Relaxed structures: GaSb/Al0.5625Ga0.4375Sb on Al0.3125Ga0.6875Sb(001)

Each layer is strained to the substrate's lattice, and an alloy is one quasirandom cell.

Bulk Al0.5625Ga0.4375Sb, strained in its (001) plane (9 Al, 7 Ga and 16 Sb atoms), relaxed in r2SCAN+rVV10:
32
Lattice="8.6635 0 0 0 8.6635 0 0 0 12.3141" pbc="T T T"
Ga 4.337 4.337 0.778
Al 8.659 4.337 0.774
Al 4.336 8.659 0.781
Al 8.659 8.659 0.778
Sb 6.498 -0.001 2.333
Sb 2.174 4.342 2.306
Sb 6.49 4.332 2.318
Sb 2.166 8.654 2.321
Al 2.169 2.173 3.852
Ga 6.495 2.174 3.853
Ga 2.169 6.489 3.852
Ga 6.495 6.489 3.852
Sb 4.342 2.174 5.39
Sb 8.654 2.176 5.387
Sb 4.332 6.489 5.379
Sb 8.662 6.488 5.376
Ga 4.337 4.337 6.917
Ga 8.658 4.337 6.916
Al 4.337 8.66 6.922
Al 8.659 8.66 6.921
Sb 2.166 4.332 8.442
Sb 2.168 0 8.461
Sb 6.497 4.341 8.453
Sb 6.496 8.653 8.473
Al 2.168 2.172 10.001
Al 6.496 2.171 10.004
Al 2.167 6.491 9.998
Ga 6.495 6.489 10.001
Sb 0 2.168 11.548
Sb 4.341 6.488 11.545
Sb 8.654 6.496 11.537
Sb 4.332 2.176 11.556

A superlattice of the two layers (13 Al, 35 Ga and 48 Sb atoms), relaxed in r2SCAN:
96
Lattice="8.6635 0 0 0 8.6635 0 0 0 36.7503" pbc="T T T"
Ga 8.661 -0.001 0.745
Ga 8.661 4.333 0.749
Ga 4.334 8.663 0.75
Ga 4.334 4.333 0.75
Sb 2.165 0 2.27
Sb 2.166 4.333 2.272
Sb 6.498 4.336 2.276
Sb 6.499 8.661 2.274
Ga 2.166 2.166 3.797
Ga 6.498 2.166 3.797
Ga 2.166 6.499 3.798
Ga 6.498 6.499 3.801
Sb 0 2.167 5.323
Sb 4.332 2.166 5.322
Sb 0.001 6.499 5.324
Sb 4.332 6.499 5.323
Ga 0.001 0.001 6.848
Ga 4.332 0.001 6.848
Ga 0.001 4.332 6.848
Ga 4.332 4.332 6.847
Sb 2.166 0.001 8.373
Sb 6.498 0.001 8.373
Sb 2.166 4.332 8.373
Sb 6.498 4.332 8.373
Ga 2.166 2.167 9.898
Ga 6.498 2.167 9.898
Ga 2.166 6.499 9.898
Ga 6.498 6.499 9.898
Sb 0.001 2.166 11.423
Sb 4.332 2.167 11.422
Sb 0 6.499 11.424
Sb 4.332 6.498 11.423
Ga 0 0.001 12.95
Ga 4.332 0.001 12.947
Ga 0 4.332 12.948
Ga 4.332 4.332 12.947
Sb 2.168 0.001 14.474
Sb 6.495 0.001 14.473
Sb 2.166 4.332 14.471
Sb 6.498 4.331 14.47
Ga 2.168 2.168 15.998
Ga 6.495 2.168 15.998
Ga 2.169 6.496 15.997
Ga 6.495 6.496 15.993
Sb 0 2.164 17.523
Sb 4.332 2.171 17.531
Sb 4.335 6.491 17.527
Sb 8.66 6.5 17.518
Ga 4.334 4.334 19.063
Al 8.662 4.335 19.058
Al 4.334 8.66 19.072
Al 8.661 8.66 19.068
Sb 6.498 0 20.619
Sb 2.172 4.337 20.592
Sb 6.491 4.331 20.599
Sb 2.165 8.656 20.612
Al 2.169 2.173 22.14
Ga 6.494 2.175 22.14
Ga 2.169 6.487 22.136
Ga 6.494 6.487 22.138
Sb 4.341 2.173 23.678
Sb 8.654 2.175 23.674
Sb 0 6.488 23.663
Sb 4.331 6.489 23.667
Ga 4.336 4.336 25.205
Ga 8.659 4.336 25.204
Al 4.337 8.659 25.209
Al 8.658 8.659 25.208
Sb 2.168 0 26.747
Sb 2.166 4.331 26.73
Sb 6.498 4.338 26.74
Sb 6.496 8.653 26.759
Al 2.168 2.172 28.286
Al 6.496 2.17 28.29
Al 2.167 6.491 28.282
Ga 6.494 6.488 28.284
Sb 0.001 2.167 29.831
Sb 4.331 2.174 29.837
Sb 4.34 6.489 29.826
Sb 8.654 6.496 29.818
Ga 4.337 4.337 31.371
Al 8.66 4.337 31.368
Al 4.336 8.659 31.374
Al 8.659 8.658 31.371
Sb 6.498 0 32.924
Sb 2.173 4.341 32.901
Sb 6.49 4.332 32.913
Sb 2.166 8.651 32.911
Al 2.169 2.168 34.441
Ga 6.494 2.17 34.448
Ga 2.169 6.492 34.446
Ga 6.494 6.493 34.448
Sb 4.338 2.167 35.979
Sb 8.657 2.17 35.974
Sb 0 6.495 35.968
Sb 4.332 6.497 35.974
